Relaxed surfaces of Pt3Se4 (R-3m)

Miller indices refer to the conventional cell with roughly a = 3.8 Å, c = 35.6 Å. A slab's termination, or an adsorbate's site, needn't be the most stable one. Unless it was free, the lattice is the bulk crystal's, which may come from another functional.

A (0001) slab (Pt3Se4), relaxed in r2SCAN with the first 3 atoms held:
7
Lattice="3.7538 0 0 -1.8769 3.2509 0 0 0 23.0266" pbc="T T F"
Pt 1.877 1.084 9.805
Se 0 0 10.922
Se 0 2.167 13.368
Se 0 0 7.073
Pt 0 2.167 8.194
Pt 1.877 1.084 14.659
Se 0 0 15.953

A (0001) slab with H added as an adsorbate (HPt9Se12), relaxed in r2SCAN with the first 9 atoms held:
22
Lattice="0 6.5018 0 -5.6307 3.2509 0 0 0 23.0266" pbc="T T F"
Se 0 0 5.823
Se -1.877 3.251 5.823
Se -3.754 6.502 5.823
Pt -1.877 1.084 7.117
Pt -3.754 4.335 7.117
Pt 0 4.335 7.117
Se -3.754 2.167 8.408
Se 0 2.167 8.408
Se -1.877 5.418 8.408
Se 0 0 11.154
Se -1.877 3.251 11.188
Se -3.754 6.502 11.188
Pt -1.88 1.085 12.306
Pt -3.751 4.336 12.306
Pt 0 4.331 12.306
Pt -3.701 2.137 13.907
Pt 0 2.228 13.907
Pt -1.93 5.388 13.907
Se 0 0 14.935
Se -1.877 3.251 15.084
Se -3.754 6.502 15.084
H 0 0 16.431

A (0001) slab with H added as an adsorbate (HPt9Se12), relaxed in r2SCAN with the first 9 atoms held:
22
Lattice="0 6.5018 0 -5.6307 3.2509 0 0 0 23.0266" pbc="T T F"
Se 0 0 5.823
Se -1.877 3.251 5.823
Se -3.754 6.502 5.823
Pt -1.877 1.084 7.117
Pt -3.754 4.335 7.117
Pt 0 4.335 7.117
Se -3.754 2.167 8.408
Se 0 2.167 8.408
Se -1.877 5.418 8.408
Se -1.885 3.279 11.135
Se -3.782 6.495 11.135
Se -5.598 3.232 11.151
Pt -1.911 1.103 12.253
Pt -3.739 4.345 12.318
Pt -0.001 4.317 12.318
H -1.172 0.677 13.693
Pt -3.752 2.166 13.915
Pt -5.61 5.408 13.942
Pt -1.857 5.405 13.942
Se -1.876 3.265 15.069
Se -3.766 6.494 15.069
Se -5.522 3.188 15.224

A (0001) slab with S added as an adsorbate (Pt9SSe12), relaxed in r2SCAN with the first 9 atoms held:
22
Lattice="0 6.5018 0 -5.6307 3.2509 0 0 0 23.0266" pbc="T T F"
Se 0 0 5.823
Se -1.877 3.251 5.823
Se -3.754 6.502 5.823
Pt -1.877 1.084 7.117
Pt -3.754 4.335 7.117
Pt 0 4.335 7.117
Se -3.754 2.167 8.408
Se 0 2.167 8.408
Se -1.877 5.418 8.408
Se 0 0 11.192
Se -1.877 3.251 11.17
Se -3.754 6.502 11.17
Pt -1.877 1.084 12.301
Pt -3.753 4.335 12.301
Pt 0 4.334 12.301
Pt -3.73 2.154 13.911
Pt 0 2.195 13.911
Pt -1.901 5.404 13.911
Se 0 0 15.038
Se -1.877 3.251 15.06
Se -3.754 6.502 15.06
S 0 0 17.113

A (0001) slab with S added as an adsorbate (Pt9SSe12), relaxed in r2SCAN with the first 12 atoms held:
22
Lattice="0 6.5018 0 -5.6307 3.2509 0 0 0 23.0266" pbc="T T F"
Se 0 0 5.823
Se -1.877 3.251 5.823
Se -3.754 6.502 5.823
Pt -3.754 2.167 6.944
Pt 0 2.167 6.944
Pt -1.877 5.418 6.944
Pt -1.877 1.084 8.555
Pt -3.754 4.335 8.555
Pt 0 4.335 8.555
Se 0 0 9.672
Se -1.877 3.251 9.672
Se -3.754 6.502 9.672
Se 0 2.146 12.413
Se -3.772 2.178 12.413
Se -1.858 5.429 12.413
Pt -1.896 1.095 13.715
Pt -3.735 4.346 13.715
Pt 0 4.312 13.715
Se 0 0 14.948
Se -1.877 3.251 15.017
Se -3.754 6.502 15.017
S 0 0 17.017
